Relaxed structures: GaAs/Al0.875Ga0.125As0.9375Sb0.0625 on GaAs(001)

Each layer is strained to the substrate's lattice, and an alloy is one quasirandom cell.

Bulk Al0.875Ga0.125As0.9375Sb0.0625, strained in its (001) plane (14 Al, 15 As, 2 Ga and 1 Sb atoms), relaxed in r2SCAN+rVV10:
32
Lattice="7.9917 0 0 0 7.9917 0 0 0 11.4736" pbc="T T T"
Al 0.098 7.989 0.63
Al 3.898 7.989 0.63
Al 0.004 3.996 0.721
Al 3.992 3.996 0.721
As 1.998 0 2.155
Sb 5.994 0.006 2.151
As 1.999 3.996 2.152
As 5.993 3.993 2.154
Al 1.998 2.001 3.585
Al 1.997 5.99 3.583
Al 5.994 2.096 3.68
Ga 5.993 5.915 3.663
As 0.023 2.013 5.05
As 3.974 2.016 5.049
As 0.021 5.978 5.047
As 3.975 5.975 5.046
Al 0.013 3.996 6.477
Al 3.984 3.996 6.482
Ga 3.996 7.989 6.457
Al 7.991 7.99 6.454
As 5.997 -0.001 7.889
As 1.997 3.996 7.886
As 5.995 3.995 7.889
As 1.994 7.99 7.888
Al 1.999 2.013 9.297
Al 5.992 1.998 9.316
Al 2 5.977 9.297
Al 5.992 5.993 9.317
As 0.014 2.017 10.728
As 3.982 2.019 10.73
As 0.015 5.972 10.726
As 3.981 5.971 10.728

A superlattice of the two layers (21 Al, 46 As, 27 Ga and 2 Sb atoms), relaxed in r2SCAN:
96
Lattice="7.9917 0 0 0 7.9917 0 0 0 34.1624" pbc="T T T"
Ga 0.023 3.998 0.726
Ga 3.973 3.998 0.726
Ga 0 7.99 0.687
Ga 3.996 7.99 0.687
As 5.994 0 2.103
As 5.994 3.996 2.11
As 1.998 7.99 2.107
As 1.998 3.998 2.154
Ga 1.998 1.989 3.536
Ga 5.994 1.997 3.522
Ga 1.998 6.003 3.538
Ga 5.994 5.995 3.523
As 3.999 1.994 4.941
As 7.989 1.994 4.941
As 3.999 5.997 4.942
As 7.988 5.997 4.942
Ga 3.998 0 6.356
Ga 7.99 0 6.356
Ga -0.001 3.996 6.351
Ga 3.996 3.996 6.351
As 1.998 0 7.765
As 5.994 0 7.765
As 1.998 3.995 7.765
As 5.994 3.995 7.765
Ga 1.998 1.997 9.179
Ga 5.994 1.995 9.174
Ga 1.998 5.994 9.178
Ga 5.994 5.996 9.174
As 4 1.993 10.588
As 7.988 1.993 10.588
As 3.999 5.997 10.588
As 7.988 5.997 10.588
Ga -0.001 0 12.008
Ga 3.997 0 12.008
Ga 4.006 3.995 11.99
Ga 7.982 3.995 11.99
As 5.994 -0.001 13.427
As 1.998 3.994 13.372
As 5.994 3.995 13.42
As 1.998 7.991 13.421
Ga 1.998 2.023 14.803
Ga 5.994 1.999 14.84
Ga 1.998 5.965 14.801
Ga 5.994 5.991 14.84
As 0.019 2.022 16.242
As 3.977 2.021 16.242
As 0.021 5.967 16.24
As 3.975 5.967 16.239
Al 0.103 7.988 17.603
Al 3.893 7.988 17.603
Al 0.006 3.996 17.701
Al 3.991 3.996 17.7
As 1.998 -0.001 19.129
Sb 5.994 0.008 19.115
As 1.999 3.995 19.129
As 5.993 3.994 19.126
Al 1.998 2.001 20.555
Al 5.995 2.095 20.647
Ga 5.993 5.918 20.628
Al 1.997 5.99 20.553
As 0.022 2.012 22.014
As 3.974 2.016 22.013
As 0.02 5.979 22.012
As 3.975 5.975 22.01
Al 0.013 3.997 23.437
Al 3.984 3.996 23.442
Ga 3.996 7.989 23.418
Al 7.991 7.99 23.415
As 5.997 -0.001 24.846
As 1.997 3.997 24.843
As 5.995 3.996 24.846
As 1.994 7.99 24.846
Al 1.999 2.013 26.249
Al 1.999 5.979 26.25
Al 5.992 1.998 26.269
Al 5.992 5.993 26.269
As 0.013 2.017 27.676
As 3.982 2.018 27.678
As 0.014 5.973 27.675
As 3.982 5.972 27.677
Al 0.003 3.996 29.136
Al 3.993 3.996 29.138
Al 0.097 7.99 29.05
Al 3.899 7.99 29.051
As 1.998 0 30.571
Sb 5.994 0.009 30.573
As 1.998 3.995 30.562
As 5.994 3.994 30.565
Al 1.998 2.005 31.994
Al 1.998 5.987 31.99
Al 5.994 2.104 32.095
Ga 5.994 5.911 32.076
As 0.023 5.973 33.449
As 3.973 5.973 33.449
As 0.025 2.019 33.453
As 3.971 2.019 33.453
